Relaxed structures from a DFT study of interstitial W at the Frank partial of interstitial type in Si (Fd-3m)

They can include metastable forms and reference structures, such as a clean host or a free molecule. Learned potentials proposed many of the starting structures, and made any amorphous part.

The defect in the dipole's cell (Si624W, charge -2), relaxed in r2SCAN with forces of up to 0.11 eV/Å left:
625
Lattice="20.0514 -20.3168 -0.0005 20.2121 20.3168 -0.0013 0 0 15.3992" pbc="T T T"
Si 25.356 -12.413 0.017
Si 18.642 -9.765 0.016
Si 14.133 -9.114 0.001
Si 20.889 -9.032 0.035
Si 14.147 -6.732 0.041
Si 25.604 6.775 0.038
Si 18.817 9.017 0.038
Si 25.613 9.17 0
Si 21.069 9.763 0.016
Si 14.337 12.402 0.025
Si 25.372 -10.073 0.052
Si 27.658 -9.552 0.095
Si 27.652 -7.178 0.106
Si 20.907 -6.687 0.074
Si 29.93 -6.646 0.088
Si 23.18 -6.022 0.093
Si 16.379 -5.88 0.064
Si 29.96 -4.285 0.094
Si 23.217 -3.661 0.13
Si 16.392 -3.504 0.114
Si 11.809 -2.795 0.118
Si 18.667 -2.737 0.123
Si 21.063 2.736 0.124
Si 23.348 3.506 0.118
Si 16.47 3.603 0.136
Si 23.369 5.891 0.068
Si 16.515 5.978 0.097
Si 9.786 6.549 0.128
Si 18.797 6.664 0.076
Si 12.054 7.127 0.114
Si 12.051 9.504 0.094
Si 14.332 10.054 0.058
Si 25.49 -2.976 0.153
Si 25.337 -0.593 0.244
Si 18.714 -0.367 0.186
Si 20.986 0.364 0.183
Si 14.181 2.894 0.165
Si 28.151 2.939 0.193
Si 9.763 4.155 0.174
Si 14.183 0.478 0.278
Si 11.922 -0.289 0.424
Si 27.527 0.007 0.53
Si 31.141 1.47 1.352
Si 8.289 -1.336 1.471
Si 6.001 -1.136 1.598
Si 33.564 -1.096 1.737
Si 5.941 1.124 1.656
Si 33.444 1.17 1.749
Si 3.828 1.949 1.743
Si 37.78 1.983 1.744
Si 22.063 18.345 1.736
Si 19.716 -19.149 1.759
Si 17.55 -15.99 1.842
Si 6.396 -4.763 1.84
Si 8.513 -3.627 1.841
Si 35.712 -1.913 1.778
Si 31.236 3.796 1.758
Si 33.355 4.872 1.829
Si 22.13 16.002 1.837
Si 19.913 19.156 1.76
Si 24.114 -16.07 1.871
Si 19.747 -15.208 1.859
Si 26.444 -13.265 1.942
Si 13.104 -13.127 1.867
Si 19.748 -12.877 1.898
Si 15.282 -12.186 1.888
Si 21.984 -12.159 1.919
Si 15.283 -9.833 1.925
Si 10.822 -9.521 1.89
Si 17.509 -9.003 1.945
Si 10.877 -7.158 1.885
Si 33.312 -4.721 1.911
Si 35.601 -4.229 1.876
Si 6.361 4.729 1.898
Si 28.878 7.279 1.877
Si 22.222 9.021 1.943
Si 28.914 9.639 1.886
Si 24.451 9.878 1.921
Si 17.712 12.153 1.92
Si 24.453 12.239 1.885
Si 19.948 12.88 1.897
Si 26.633 13.228 1.864
Si 19.933 15.214 1.857
Si 28.746 -10.462 2.025
Si 22.005 -9.827 1.958
Si 24.283 -9.212 1.981
Si 31.005 -7.532 2.027
Si 24.303 -6.856 2.012
Si 17.523 -6.644 1.986
Si 26.584 -6.244 2.034
Si 12.989 -5.994 1.97
Si 19.782 -5.888 2.003
Si 12.981 -3.569 2.034
Si 19.815 -3.526 2.044
Si 15.239 -2.721 2.047
Si 24.511 2.702 2.037
Si 19.909 3.522 2.044
Si 26.753 3.605 2.022
Si 19.944 5.887 2.003
Si 26.794 6.052 1.953
Si 13.123 6.197 2.044
Si 22.21 6.656 1.982
Si 15.404 6.823 2.018
Si 8.7 7.479 2.038
Si 15.423 9.187 1.984
Si 17.699 9.816 1.959
Si 10.966 10.414 2.023
Si 13.246 13.262 1.951
Si 26.652 -3.842 2.062
Si 29.002 -3.392 2.076
Si 22.099 -2.816 2.059
Si 22.105 -0.436 2.122
Si 17.579 0.425 2.12
Si 17.617 2.799 2.064
Si 10.8 3.151 2.134
Si 13.082 3.794 2.08
Si 15.314 -0.331 2.175
Si 24.361 0.3 2.176
Si 28.493 -1.125 2.255
W 28.791 1.463 2.278
Si 10.878 0.718 2.426
Si 8.82 -0.066 3.333
Si 5.02 -1.927 3.545
Si 30.697 0.387 3.5
Si 32.277 -1.499 3.634
Si 36.759 1.182 3.65
Si 7.143 1.594 3.575
Si 34.602 1.971 3.601
Si 20.736 -18.347 3.687
Si 2.861 -1.164 3.65
Si 36.793 -1.135 3.67
Si 2.823 1.149 3.667
Si 30.049 4.347 3.728
Si 18.885 18.357 3.684
Si 20.824 -16.006 3.779
Si 23.043 -15.273 3.799
Si 16.466 -15.213 3.775
Si 23.076 -12.961 3.841
Si 16.429 -12.889 3.812
Si 18.643 -12.098 3.829
Si 11.985 -10.152 3.816
Si 7.595 -7.689 3.796
Si 9.721 -6.517 3.801
Si 5.188 -4.215 3.755
Si 9.742 -4.134 3.79
Si 32.227 -3.841 3.835
Si 7.448 3.875 3.82
Si 34.505 4.269 3.758
Si 30.068 6.696 3.792
Si 32.169 7.825 3.797
Si 25.615 9.165 3.844
Si 27.757 10.268 3.812
Si 21.066 12.106 3.824
Si 23.28 12.914 3.806
Si 16.616 12.962 3.84
Si 23.232 15.237 3.766
Si 16.633 15.279 3.797
Si 18.851 16.012 3.776
Si 25.357 -12.412 3.869
Si 25.373 -10.072 3.905
Si 18.646 -9.758 3.868
Si 27.659 -9.55 3.948
Si 14.134 -9.11 3.854
Si 20.894 -9.026 3.887
Si 14.149 -6.729 3.892
Si 20.916 -6.679 3.924
Si 23.192 -6.011 3.94
Si 16.38 -5.877 3.915
Si 23.351 3.507 3.948
Si 23.37 5.89 3.903
Si 16.515 5.979 3.946
Si 18.797 6.665 3.924
Si 25.605 6.765 3.874
Si 18.818 9.017 3.886
Si 12.05 9.504 3.948
Si 21.069 9.763 3.864
Si 14.332 10.052 3.907
Si 14.338 12.398 3.871
Si 27.653 -7.175 3.958
Si 29.928 -6.637 3.985
Si 29.951 -4.272 4.041
Si 23.238 -3.646 3.974
Si 16.394 -3.503 3.966
Si 25.519 -2.955 3.994
Si 11.808 -2.794 3.969
Si 18.669 -2.736 3.974
Si 18.713 -0.366 4.04
Si 20.983 0.365 4.037
Si 21.065 2.736 3.97
Si 14.181 2.894 4.015
Si 28.026 3.08 3.958
Si 16.47 3.603 3.986
Si 9.763 4.155 4.025
Si 9.786 6.549 3.979
Si 12.053 7.127 3.966
Si 25.51 -0.567 4.095
Si 27.805 -0.04 4.135
Si 14.182 0.478 4.129
Si 11.92 -0.289 4.276
Si 8.287 -1.334 5.321
Si 5.999 -1.135 5.447
Si 31.509 1.496 5.417
Si 33.645 -1.093 5.497
Si 5.939 1.125 5.505
Si 19.715 -19.147 5.606
Si 35.767 -1.934 5.582
Si 33.752 1.172 5.555
Si 3.826 1.949 5.593
Si 37.779 1.986 5.59
Si 22.061 18.345 5.583
Si 19.909 19.156 5.603
Si 24.115 -16.07 5.721
Si 17.556 -15.987 5.693
Si 19.753 -15.205 5.709
Si 13.094 -13.149 5.723
Si 19.753 -12.873 5.75
Si 15.275 -12.197 5.743
Si 10.813 -9.537 5.739
Si 10.87 -7.169 5.737
Si 6.395 -4.761 5.69
Si 33.325 -4.72 5.75
Si 35.619 -4.241 5.724
Si 8.512 -3.625 5.691
Si 31.195 3.765 5.681
Si 6.362 4.728 5.749
Si 33.316 4.846 5.691
Si 28.853 7.24 5.727
Si 28.903 9.609 5.734
Si 24.454 12.238 5.733
Si 19.949 12.879 5.746
Si 26.632 13.23 5.714
Si 19.934 15.212 5.704
Si 22.129 16.002 5.685
Si 26.446 -13.266 5.793
Si 21.989 -12.153 5.77
Si 15.278 -9.842 5.776
Si 22.012 -9.819 5.809
Si 24.289 -9.201 5.832
Si 17.507 -9.005 5.797
Si 17.525 -6.645 5.836
Si 12.984 -6.002 5.82
Si 19.945 5.887 5.85
Si 26.755 6.035 5.807
Si 22.213 6.654 5.826
Si 22.223 9.019 5.79
Si 15.424 9.186 5.833
Si 17.7 9.816 5.808
Si 24.453 9.876 5.767
Si 17.712 12.154 5.767
Si 13.251 13.262 5.792
Si 28.748 -10.461 5.877
Si 31.011 -7.541 5.894
Si 24.31 -6.84 5.864
Si 26.593 -6.231 5.887
Si 19.787 -5.884 5.853
Si 26.624 -3.827 5.917
Si 12.978 -3.575 5.884
Si 19.822 -3.521 5.892
Si 22.112 -2.806 5.902
Si 15.236 -2.724 5.897
Si 24.504 2.711 5.874
Si 17.618 2.798 5.913
Si 19.91 3.522 5.891
Si 26.76 3.596 5.89
Si 13.083 3.794 5.931
Si 13.123 6.197 5.894
Si 15.405 6.822 5.869
Si 8.7 7.48 5.889
Si 10.97 10.408 5.884
Si 28.91 -3.214 5.976
Si 22.141 -0.427 5.957
Si 15.312 -0.334 6.026
Si 24.413 0.316 5.991
Si 17.577 0.423 5.971
Si 10.8 3.15 5.985
Si 28.838 -0.791 6.218
Si 10.873 0.717 6.277
Si 8.814 -0.065 7.184
Si 30.848 0.104 7.163
Si 5.016 -1.924 7.394
Si 7.135 1.593 7.428
Si 20.734 -18.347 7.539
Si 32.512 -1.565 7.456
Si 2.858 -1.162 7.499
Si 36.792 -1.139 7.511
Si 2.821 1.151 7.517
Si 36.825 1.177 7.535
Si 34.692 1.971 7.49
Si 18.885 18.354 7.529
Si 20.828 -16.005 7.629
Si 23.046 -15.272 7.649
Si 16.467 -15.208 7.623
Si 7.594 -7.691 7.644
Si 5.185 -4.212 7.603
Si 9.739 -4.135 7.639
Si 29.961 4.214 7.63
Si 34.508 4.265 7.609
Si 32.121 7.757 7.648
Si 23.232 15.235 7.614
Si 18.858 16.009 7.627
Si 23.08 -12.959 7.691
Si 16.435 -12.886 7.663
Si 25.361 -12.406 7.718
Si 18.649 -12.092 7.679
Si 11.957 -10.199 7.666
Si 18.653 -9.751 7.718
Si 14.116 -9.138 7.703
Si 20.902 -9.013 7.737
Si 14.139 -6.748 7.741
Si 9.719 -6.518 7.65
Si 32.242 -3.863 7.672
Si 7.447 3.873 7.67
Si 29.989 6.597 7.653
Si 25.594 6.776 7.732
Si 18.819 9.016 7.735
Si 25.611 9.171 7.697
Si 21.071 9.76 7.713
Si 27.759 10.262 7.661
Si 21.066 12.104 7.673
Si 14.34 12.4 7.717
Si 23.281 12.911 7.654
Si 16.62 12.958 7.691
Si 16.642 15.274 7.65
Si 25.378 -10.065 7.754
Si 27.664 -9.54 7.798
Si 27.66 -7.161 7.811
Si 20.928 -6.662 7.774
Si 29.928 -6.591 7.826
Si 23.208 -5.983 7.791
Si 16.374 -5.887 7.764
Si 23.251 -3.607 7.828
Si 16.391 -3.509 7.814
Si 11.806 -2.797 7.818
Si 18.669 -2.738 7.821
Si 21.069 2.74 7.817
Si 27.927 2.808 7.818
Si 23.354 3.509 7.8
Si 16.474 3.603 7.836
Si 23.362 5.894 7.756
Si 16.518 5.977 7.795
Si 9.786 6.547 7.829
Si 18.801 6.663 7.773
Si 12.055 7.123 7.819
Si 12.053 9.499 7.802
Si 14.333 10.053 7.756
Si 29.938 -4.199 7.87
Si 25.539 -2.908 7.851
Si 18.723 -0.366 7.883
Si 21.002 0.367 7.875
Si 14.183 2.892 7.864
Si 9.762 4.154 7.874
Si 25.534 -0.485 7.954
Si 14.178 0.476 7.976
Si 11.917 -0.29 8.124
Si 27.805 0.269 8.073
Si 8.28 -1.334 9.171
Si 31.364 1.366 9.167
Si 5.99 -1.136 9.3
Si 33.713 -1.098 9.388
Si 5.928 1.124 9.36
Si 33.652 1.166 9.352
Si 22.06 18.344 9.433
Si 19.741 -19.15 9.475
Si 17.56 -15.987 9.54
Si 6.39 -4.759 9.537
Si 8.508 -3.625 9.539
Si 35.82 -1.938 9.454
Si 3.813 1.947 9.451
Si 37.815 1.985 9.47
Si 31.188 3.67 9.522
Si 33.302 4.81 9.539
Si 22.134 16.001 9.535
Si 19.909 19.154 9.453
Si 24.115 -16.072 9.571
Si 19.755 -15.203 9.557
Si 26.446 -13.265 9.642
Si 13.076 -13.179 9.568
Si 19.758 -12.871 9.599
Si 15.262 -12.212 9.589
Si 21.993 -12.15 9.619
Si 15.271 -9.854 9.624
Si 10.81 -9.545 9.59
Si 17.503 -9.01 9.645
Si 10.867 -7.173 9.585
Si 33.325 -4.728 9.599
Si 35.62 -4.243 9.572
Si 6.362 4.728 9.598
Si 28.84 7.236 9.587
Si 22.222 9.02 9.643
Si 28.899 9.61 9.588
Si 24.451 9.876 9.622
Si 17.716 12.151 9.617
Si 24.45 12.238 9.586
Si 19.951 12.877 9.596
Si 26.627 13.233 9.56
Si 13.255 13.258 9.643
Si 19.94 15.211 9.555
Si 28.749 -10.46 9.725
Si 22.015 -9.815 9.658
Si 24.291 -9.195 9.68
Si 31.009 -7.519 9.734
Si 24.313 -6.832 9.714
Si 17.523 -6.649 9.685
Si 26.594 -6.219 9.737
Si 12.982 -6.008 9.669
Si 19.786 -5.884 9.702
Si 12.976 -3.578 9.732
Si 19.82 -3.52 9.742
Si 15.235 -2.727 9.745
Si 24.495 2.729 9.744
Si 19.92 3.523 9.745
Si 26.751 3.591 9.739
Si 19.946 5.887 9.702
Si 26.741 6.031 9.665
Si 13.126 6.19 9.743
Si 22.214 6.654 9.683
Si 15.406 6.821 9.717
Si 8.701 7.48 9.738
Si 15.426 9.185 9.681
Si 17.703 9.813 9.658
Si 10.967 10.421 9.726
Si 26.627 -3.812 9.771
Si 28.905 -3.171 9.823
Si 22.108 -2.798 9.756
Si 22.136 -0.421 9.809
Si 17.576 0.423 9.812
Si 17.623 2.798 9.763
Si 10.8 3.149 9.833
Si 13.083 3.789 9.779
Si 15.311 -0.335 9.87
Si 24.406 0.331 9.857
Si 28.802 -0.729 10.114
Si 10.875 0.716 10.125
Si 8.818 -0.066 11.031
Si 30.834 0.098 11.03
Si 5.008 -1.925 11.249
Si 32.505 -1.57 11.306
Si 7.14 1.593 11.273
Si 34.616 1.953 11.31
Si 20.725 -18.35 11.416
Si 2.846 -1.165 11.356
Si 36.817 -1.138 11.381
Si 2.814 1.148 11.384
Si 36.771 1.178 11.37
Si 18.903 18.355 11.392
Si 20.826 -16.007 11.478
Si 23.045 -15.273 11.498
Si 16.468 -15.217 11.467
Si 23.079 -12.96 11.54
Si 16.431 -12.893 11.506
Si 18.645 -12.096 11.525
Si 11.959 -10.201 11.515
Si 7.587 -7.682 11.49
Si 9.717 -6.517 11.498
Si 5.185 -4.213 11.456
Si 9.736 -4.133 11.486
Si 32.24 -3.868 11.521
Si 7.447 3.874 11.519
Si 29.969 4.187 11.47
Si 34.51 4.252 11.452
Si 29.996 6.581 11.496
Si 32.121 7.754 11.494
Si 27.749 10.276 11.506
Si 21.064 12.106 11.527
Si 23.278 12.915 11.507
Si 16.623 12.956 11.54
Si 23.23 15.239 11.469
Si 16.645 15.272 11.497
Si 18.86 16.01 11.475
Si 25.36 -12.407 11.567
Si 25.377 -10.066 11.602
Si 18.65 -9.755 11.565
Si 27.664 -9.542 11.644
Si 14.116 -9.139 11.551
Si 20.9 -9.016 11.585
Si 14.139 -6.75 11.59
Si 20.925 -6.666 11.623
Si 23.204 -5.986 11.642
Si 16.372 -5.888 11.612
Si 23.365 5.895 11.616
Si 16.517 5.978 11.646
Si 18.8 6.664 11.626
Si 25.601 6.764 11.601
Si 18.819 9.017 11.587
Si 25.609 9.165 11.553
Si 12.054 9.495 11.639
Si 21.07 9.762 11.566
Si 14.335 10.048 11.603
Si 14.345 12.392 11.566
Si 27.658 -7.162 11.658
Si 29.923 -6.581 11.667
Si 29.93 -4.184 11.716
Si 23.245 -3.611 11.679
Si 16.389 -3.511 11.663
Si 25.531 -2.909 11.706
Si 11.806 -2.797 11.667
Si 18.665 -2.739 11.67
Si 18.709 -0.367 11.727
Si 20.978 0.367 11.719
Si 21.073 2.741 11.679
Si 27.919 2.807 11.683
Si 14.182 2.892 11.714
Si 23.365 3.512 11.679
Si 16.472 3.603 11.685
Si 9.762 4.153 11.724
Si 9.786 6.546 11.677
Si 12.055 7.12 11.661
Si 25.51 -0.486 11.818
Si 14.183 0.476 11.826
Si 11.92 -0.29 11.973
Si 27.767 0.279 11.983
Si 8.286 -1.334 13.019
Si 31.335 1.379 13.023
Si 5.997 -1.136 13.147
Si 33.695 -1.099 13.246
Si 5.944 1.124 13.208
Si 33.621 1.166 13.216
Si 19.679 -19.149 13.334
Si 35.805 -1.937 13.305
Si 3.833 1.948 13.298
Si 37.73 1.978 13.334
Si 22.05 18.348 13.296
Si 19.895 19.156 13.326
Si 24.114 -16.07 13.421
Si 17.554 -15.993 13.388
Si 19.751 -15.21 13.405
Si 13.087 -13.171 13.41
Si 19.749 -12.877 13.447
Si 15.269 -12.209 13.432
Si 10.814 -9.533 13.436
Si 10.87 -7.165 13.431
Si 6.393 -4.76 13.389
Si 33.336 -4.739 13.438
Si 35.625 -4.244 13.417
Si 8.511 -3.625 13.39
Si 31.198 3.702 13.373
Si 6.361 4.728 13.447
Si 33.316 4.816 13.38
Si 28.845 7.262 13.42
Si 28.899 9.628 13.423
Si 24.451 12.241 13.435
Si 19.948 12.88 13.449
Si 26.63 13.232 13.413
Si 19.932 15.214 13.41
Si 22.127 16.004 13.389
Si 26.445 -13.266 13.491
Si 21.986 -12.157 13.467
Si 15.274 -9.851 13.472
Si 22.008 -9.823 13.506
Si 24.285 -9.204 13.528
Si 17.503 -9.011 13.492
Si 17.52 -6.65 13.533
Si 12.985 -6.002 13.518
Si 26.77 6.015 13.532
Si 22.213 6.654 13.538
Si 22.222 9.02 13.495
Si 15.424 9.188 13.534
Si 17.7 9.817 13.51
Si 24.45 9.879 13.472
Si 17.712 12.155 13.472
Si 13.257 13.249 13.489
Si 28.748 -10.463 13.572
Si 31.014 -7.546 13.558
Si 24.305 -6.844 13.563
Si 26.588 -6.235 13.585
Si 19.781 -5.889 13.551
Si 26.618 -3.833 13.618
Si 12.978 -3.574 13.582
Si 19.813 -3.526 13.591
Si 22.098 -2.81 13.608
Si 15.237 -2.724 13.596
Si 22.094 -0.43 13.647
Si 24.526 2.714 13.619
Si 17.617 2.798 13.613
Si 19.909 3.522 13.595
Si 13.083 3.793 13.629
Si 19.945 5.887 13.555
Si 13.124 6.196 13.592
Si 15.405 6.823 13.568
Si 8.7 7.478 13.586
Si 10.97 10.403 13.562
Si 28.894 -3.178 13.668
Si 15.314 -0.333 13.723
Si 24.34 0.321 13.697
Si 17.579 0.423 13.666
Si 10.8 3.15 13.683
Si 26.819 3.559 13.656
Si 28.715 -0.745 14.032
Si 10.878 0.716 13.974
Si 30.79 0.054 14.842
Si 8.821 -0.068 14.882
Si 5.021 -1.927 15.096
Si 32.467 -1.59 15.147
Si 7.147 1.593 15.126
Si 20.735 -18.349 15.241
Si 2.862 -1.163 15.203
Si 2.823 1.149 15.218
Si 34.499 1.945 15.225
Si 20.823 -16.007 15.329
Si 23.042 -15.274 15.348
Si 16.467 -15.222 15.315
Si 7.594 -7.689 15.342
Si 9.722 -6.517 15.349
Si 5.187 -4.215 15.306
Si 9.741 -4.134 15.337
Si 36.76 -1.137 15.255
Si 36.684 1.178 15.255
Si 34.509 4.252 15.3
Si 30.025 4.409 15.287
Si 30.055 6.731 15.327
Si 32.171 7.824 15.338
Si 23.231 15.238 15.317
Si 18.848 16.014 15.331
Si 18.862 18.362 15.257
Si 23.075 -12.962 15.39
Si 16.424 -12.897 15.357
Si 18.638 -12.104 15.375
Si 11.981 -10.153 15.363
Si 32.252 -3.893 15.356
Si 7.448 3.875 15.369
Si 27.759 10.268 15.359
Si 21.065 12.106 15.376
Si 23.28 12.914 15.357
Si 16.616 12.963 15.395
Si 16.632 15.281 15.356
